Relaxed crystal structures

Pb3Os2O8 (P2), relaxed in r2SCAN:
{"group": "P2", "cell": {"a": 6.491, "b": 7.469, "c": 12.069, "beta": 99.23}, "sites": [["Pb", "1a", 0, 0, 0], ["Pb", "1a", 0, 0.4691, 0], ["Pb", "1b", 0, 0.2558, 0.5], ["Pb", "1d", 0.5, 0.4973, 0.5], ["Pb", "1d", 0.5, 0.9673, 0.5], ["Pb", "2e", 0.23, 0.2358, 0.2694], ["Pb", "2e", 0.2806, 0.7369, 0.2271], ["Os", "1b", 0, 0.7392, 0.5], ["Os", "1c", 0.5, 0.2364, 0], ["Os", "2e", 0.2491, 0.9855, 0.7519], ["Os", "2e", 0.2502, 0.4891, 0.7539], ["O", "2e", 0.0265, 0.4873, 0.2055], ["O", "2e", 0.0258, 0.9895, 0.2041], ["O", "2e", 0.1264, 0.5365, 0.5929], ["O", "2e", 0.1259, 0.9233, 0.5991], ["O", "2e", 0.2024, 0.2374, 0.7015], ["O", "2e", 0.2318, 0.2356, 0.0696], ["O", "2e", 0.2664, 0.7344, 0.4321], ["O", "2e", 0.2822, 0.7372, 0.7873], ["O", "2e", 0.3696, 0.0553, 0.9], ["O", "2e", 0.3717, 0.418, 0.9005], ["O", "2e", 0.4778, 0.9912, 0.2954], ["O", "2e", 0.4802, 0.4865, 0.2961]]}

Pb3Ru2O8 (C2), relaxed in r2SCAN:
{"group": "C2", "cell": {"a": 14.399, "b": 7.448, "c": 12.76, "beta": 124.13}, "sites": [["Pb", "2a", 0, 0, 0], ["Pb", "4c", 0.2169, 0.532, 0.4906], ["Pb", "4c", 0.2288, 0.2782, 0.7332], ["Pb", "4c", 0.2299, 0.0317, 0.9943], ["Pb", "4c", 0.2478, 0.8048, 0.7477], ["Ru", "2a", 0, 0.5291, 0], ["Ru", "2b", 0, 0.0279, 0.5], ["Ru", "4c", 0.0006, 0.7799, 0.2528], ["Ru", "4c", 0.0016, 0.2796, 0.2495], ["O", "4c", 0.0056, 0.0307, 0.801], ["O", "4c", 0.0069, 0.5304, 0.2909], ["O", "4c", 0.0157, 0.7312, 0.1086], ["O", "4c", 0.0171, 0.8505, 0.6163], ["O", "4c", 0.0184, 0.3446, 0.1141], ["O", "4c", 0.0266, 0.2203, 0.6196], ["O", "4c", 0.1602, 0.2652, 0.3671], ["O", "4c", 0.1603, 0.7898, 0.3631], ["O", "4c", 0.1605, 0.2893, 0.8667], ["O", "4c", 0.1614, 0.7693, 0.8647], ["O", "4c", 0.1698, 0.0324, 0.5952], ["O", "4c", 0.1713, 0.5365, 0.1004]]}

Co2Si3O8 (I212121), relaxed in r2SCAN:
{"group": "I2_12_12_1", "cell": {"a": 4.591, "b": 4.706, "c": 30.815}, "sites": [["Si", "4c", 0, 0.75, 0.0307], ["Si", "4c", 0, 0.25, 0.0903], ["Si", "4c", 0.5, 0.25, 0.1507], ["Co", "4c", 0, 0.25, 0.2127], ["Co", "4c", 0.5, 0.75, 0.2184], ["O", "4b", 0.25, 0.6171, 0], ["O", "8d", 0.135, 0.0004, 0.0605], ["O", "8d", 0.2541, 0.3948, 0.1198], ["O", "8d", 0.6855, 0.4656, 0.1817], ["O", "4a", 0.2302, 0.5, 0.25]]}

Hf3V2O8 (P2/c), relaxed in r2SCAN:
{"group": "P2/c", "cell": {"a": 10.045, "b": 5.841, "c": 5.255, "beta": 99.38}, "sites": [["Hf", "2e", 0, 0.1715, 0.75], ["Hf", "4g", 0.242, 0.6713, 0.8245], ["V", "2f", 0.5, 0.376, 0.75], ["V", "2f", 0.5, 0.8978, 0.75], ["O", "4g", 0.1342, 0.3885, 0.6248], ["O", "4g", 0.1101, 0.8895, 0.6142], ["O", "4g", 0.3665, 0.3847, 0.0428], ["O", "4g", 0.3801, 0.8705, 0.0342]]}

Hf3V2O8 (P2/c), relaxed in HSE06:
{"group": "P2/c", "cell": {"a": 10.067, "b": 5.868, "c": 5.27, "beta": 99.63}, "sites": [["Hf", "2e", 0, 0.1695, 0.75], ["Hf", "4g", 0.241, 0.6704, 0.8277], ["V", "2f", 0.5, 0.3747, 0.75], ["V", "2f", 0.5, 0.8948, 0.75], ["O", "4g", 0.1341, 0.3874, 0.6269], ["O", "4g", 0.1094, 0.8888, 0.6153], ["O", "4g", 0.3648, 0.3882, 0.047], ["O", "4g", 0.3802, 0.8686, 0.0318]]}

Nb3V2O8 (P-1), relaxed in r2SCAN:
{"group": "P-1", "cell": {"a": 9.763, "b": 5.867, "c": 5.1, "alpha": 90.65, "beta": 97.16, "gamma": 89.45}, "sites": [["Nb", "2i", -0.0107, 0.23, -0.0256], ["Nb", "2i", 0.2429, 0.0344, 0.5553], ["Nb", "2i", 0.2374, 0.4764, 0.5692], ["V", "2i", 0.4843, 0.2629, 0.5047], ["V", "1d", 0.5, 0, 0], ["V", "1e", 0.5, 0.5, 0], ["O", "2i", 0.1251, -0.0097, 0.8419], ["O", "2i", 0.109, 0.5017, 0.8449], ["O", "2i", 0.1269, 0.2563, 0.3215], ["O", "2i", 0.1323, 0.7548, 0.3527], ["O", "2i", 0.3732, 0.2519, 0.8234], ["O", "2i", 0.3784, 0.7483, 0.7708], ["O", "2i", 0.3927, -0.009, 0.3171], ["O", "2i", 0.3837, 0.5155, 0.306]]}

Hf3V2O8 (P2/m), relaxed in r2SCAN:
{"group": "P2/m", "cell": {"a": 9.924, "b": 3.193, "c": 4.887, "beta": 99.32}, "sites": [["Hf", "1a", 0, 0, 0], ["Hf", "2n", 0.2435, 0.5, 0.5714], ["V", "1g", 0.5, 0, 0.5], ["V", "1e", 0.5, 0.5, 0], ["O", "2n", 0.1042, 0.5, 0.8562], ["O", "2m", 0.1394, 0, 0.371], ["O", "2m", 0.366, 0, 0.7933], ["O", "2n", 0.3834, 0.5, 0.3123]]}

Mn2Si3O8 (P-4), relaxed in r2SCAN:
{"group": "P-4", "cell": {"a": 4.732, "c": 23.513}, "sites": [["Mn", "1a", 0, 0, 0], ["Mn", "1c", 0.5, 0.5, 0], ["Mn", "2g", 0.5, 0, 0.1023], ["Mn", "2g", 0, 0.5, 0.0936], ["Si", "2e", 0, 0, 0.1859], ["Si", "2g", 0.5, 0, 0.2636], ["Si", "2f", 0.5, 0.5, 0.342], ["Si", "2g", 0, 0.5, 0.4209], ["Si", "1b", 0, 0, 0.5], ["O", "4h", 0.2614, 0.2433, 0.0491], ["O", "4h", 0.1791, 0.7864, 0.1451], ["O", "4h", 0.2457, 0.1383, 0.2259], ["O", "4h", 0.6269, 0.2496, 0.3028], ["O", "4h", 0.2502, 0.3761, 0.3815], ["O", "4h", 0.1232, 0.75, 0.4605]]}

Mn2Si3O8 (P-4), relaxed in r2SCAN+U:
{"group": "P-4", "cell": {"a": 4.762, "c": 23.553}, "sites": [["Mn", "1a", 0, 0, 0], ["Mn", "1c", 0.5, 0.5, 0], ["Mn", "2g", 0.5, 0, 0.1039], ["Mn", "2g", 0, 0.5, 0.0954], ["Si", "2e", 0, 0, 0.1875], ["Si", "2g", 0.5, 0, 0.2648], ["Si", "2f", 0.5, 0.5, 0.3427], ["Si", "2g", 0, 0.5, 0.4213], ["Si", "1b", 0, 0, 0.5], ["O", "4h", 0.2617, 0.2435, 0.0499], ["O", "4h", 0.1778, 0.7875, 0.1469], ["O", "4h", 0.2457, 0.1362, 0.2273], ["O", "4h", 0.6241, 0.2496, 0.3038], ["O", "4h", 0.2502, 0.3791, 0.382], ["O", "4h", 0.1201, 0.75, 0.4606]]}

Mn2Si3O8 (P-4), relaxed in r2SCAN:
{"group": "P-4", "cell": {"a": 4.764, "c": 39.055}, "sites": [["Mn", "1a", 0, 0, 0], ["Mn", "1c", 0.5, 0.5, 0], ["Mn", "2g", 0.5, 0, 0.06], ["Mn", "2g", 0, 0.5, 0.0567], ["Mn", "2e", 0, 0, 0.1137], ["Mn", "2f", 0.5, 0.5, 0.1192], ["Si", "2g", 0.5, 0, 0.169], ["Si", "2f", 0.5, 0.5, 0.2157], ["Si", "2g", 0, 0.5, 0.2627], ["Si", "2e", 0, 0, 0.31], ["Si", "2g", 0.5, 0, 0.3575], ["Si", "2f", 0.5, 0.5, 0.405], ["Si", "2g", 0, 0.5, 0.4525], ["Si", "1b", 0, 0, 0.5], ["O", "4h", 0.2548, 0.2441, 0.0292], ["O", "4h", 0.2519, 0.7335, 0.0875], ["O", "4h", 0.2872, 0.1773, 0.1445], ["O", "4h", 0.6356, 0.2457, 0.193], ["O", "4h", 0.2504, 0.3762, 0.2392], ["O", "4h", 0.1206, 0.7498, 0.2864], ["O", "4h", 0.25, 0.1197, 0.3338], ["O", "4h", 0.6195, 0.25, 0.3812], ["O", "4h", 0.25, 0.3806, 0.4287], ["O", "4h", 0.1194, 0.75, 0.4762]]}

Mn2Si3O8 (P2221), relaxed in r2SCAN:
{"group": "P222_1", "cell": {"a": 31.276, "b": 4.71, "c": 4.804}, "sites": [["Mn", "2b", 0.3879, 0.5, 0], ["Mn", "2a", 0.607, 0, 0], ["Mn", "2a", 0.4623, 0, 0], ["Mn", "2b", 0.5356, 0.5, 0], ["Si", "2b", 0.0294, 0.5, 0], ["Si", "2a", 0.0893, 0, 0], ["Si", "2a", 0.852, 0, 0], ["Si", "2b", 0.7922, 0.5, 0], ["Si", "2b", 0.2659, 0.5, 0], ["Si", "2a", 0.3247, 0, 0], ["O", "2c", 0, 0.3798, 0.25], ["O", "4e", 0.0593, 0.75, 0.1204], ["O", "4e", 0.1187, 0.1205, 0.25], ["O", "4e", 0.1779, 0.2502, 0.6214], ["O", "4e", 0.2369, 0.3753, 0.2496], ["O", "4e", 0.2945, 0.7545, 0.1362], ["O", "4e", 0.3553, 0.179, 0.2112], ["O", "4e", 0.4269, 0.7373, 0.248], ["O", "2d", 0.5, 0.2435, 0.25]]}

Mn2Si3O8 (P2221), relaxed in r2SCAN:
{"group": "P222_1", "cell": {"a": 46.164, "b": 4.858, "c": 4.805}, "sites": [["Mn", "2b", 0.6209, 0.5, 0], ["Mn", "2a", 0.3851, 0, 0], ["Mn", "2b", 0.4273, 0.5, 0], ["Mn", "2a", 0.5696, 0, 0], ["Mn", "2a", 0.4765, 0, 0], ["Mn", "2b", 0.5239, 0.5, 0], ["Si", "2b", 0.0201, 0.5, 0], ["Si", "2a", 0.0598, 0, 0], ["Si", "2a", 0.9, 0, 0], ["Si", "2b", 0.8603, 0.5, 0], ["Si", "2b", 0.1799, 0.5, 0], ["Si", "2a", 0.2196, 0, 0], ["Si", "2a", 0.7404, 0, 0], ["Si", "2b", 0.7012, 0.5, 0], ["Si", "2b", 0.3383, 0.5, 0], ["O", "2c", 0, 0.388, 0.25], ["O", "4e", 0.04, 0.75, 0.1118], ["O", "4e", 0.0799, 0.112, 0.25], ["O", "4e", 0.1199, 0.25, 0.6119], ["O", "4e", 0.1598, 0.3879, 0.25], ["O", "4e", 0.1997, 0.75, 0.1123], ["O", "4e", 0.2396, 0.1135, 0.2502], ["O", "4e", 0.2792, 0.2505, 0.6172], ["O", "4e", 0.318, 0.3705, 0.2463], ["O", "4e", 0.3588, 0.7136, 0.1715], ["O", "4e", 0.4053, 0.2527, 0.2696], ["O", "4e", 0.4526, 0.7458, 0.2431], ["O", "2d", 0.5, 0.2508, 0.25]]}

Mn2Si3O8 (P-1), relaxed in r2SCAN:
{"group": "P-1", "cell": {"a": 5.314, "b": 9.654, "c": 14.482, "alpha": 107.16, "beta": 96.35, "gamma": 100.3}, "sites": [["Mn", "2i", 0.0124, 0.2546, 0.0117], ["Mn", "2i", 0.0864, 0.8574, 0.2198], ["Mn", "2i", 0.23, 0.9764, 0.4504], ["Mn", "2i", 0.4644, 0.2006, 0.898], ["Si", "2i", 0.0262, 0.2685, 0.4463], ["Si", "2i", 0.1285, 0.8522, 0.7761], ["Si", "2i", 0.2387, 0.4933, 0.8867], ["Si", "2i", 0.3119, 0.577, 0.2258], ["Si", "2i", 0.3174, 0.1012, 0.1095], ["Si", "2i", 0.4249, 0.6783, 0.4475], ["O", "2i", 0.0056, 0.4942, 0.1882], ["O", "2i", 0.0215, 0.8994, 0.5473], ["O", "2i", 0.044, 0.7367, 0.6661], ["O", "2i", 0.0998, 0.1858, 0.1615], ["O", "2i", 0.1579, 0.6408, 0.4888], ["O", "2i", 0.1677, 0.0233, 0.7791], ["O", "2i", 0.1732, 0.3253, 0.895], ["O", "2i", 0.2464, 0.9278, 0.106], ["O", "2i", 0.2597, 0.6247, 0.9876], ["O", "2i", 0.288, 0.1281, 0.0053], ["O", "2i", 0.3309, 0.3476, 0.4871], ["O", "2i", 0.352, 0.7445, 0.2204], ["O", "2i", 0.3941, 0.5729, 0.3354], ["O", "2i", 0.3936, 0.8233, 0.8263], ["O", "2i", 0.4784, 0.8519, 0.4526], ["O", "2i", 0.4886, 0.4859, 0.1557]]}

Mn2Si3O8 (P-1), relaxed in r2SCAN:
{"group": "P-1", "cell": {"a": 7.189, "b": 7.376, "c": 7.918, "alpha": 117.37, "beta": 112.03, "gamma": 90.62}, "sites": [["Mn", "2i", 0.1977, 0.3586, 0.19], ["Mn", "2i", 0.1983, 0.8424, 0.22], ["Si", "2i", 0.2745, 0.6946, 0.8101], ["Si", "2i", 0.2781, 0.0958, 0.7936], ["Si", "2i", 0.3851, 0.2787, 0.556], ["O", "2i", 0.1098, 0.2075, 0.8636], ["O", "2i", 0.1094, 0.6719, 0.8932], ["O", "2i", 0.2296, 0.8495, 0.7143], ["O", "2i", 0.2774, 0.4773, 0.6204], ["O", "2i", 0.292, 0.1043, 0.5957], ["O", "2i", 0.3033, 0.1576, 0.3031], ["O", "2i", 0.3679, 0.6495, 0.3088], ["O", "2i", 0.4993, 0.2159, 0.9942]]}
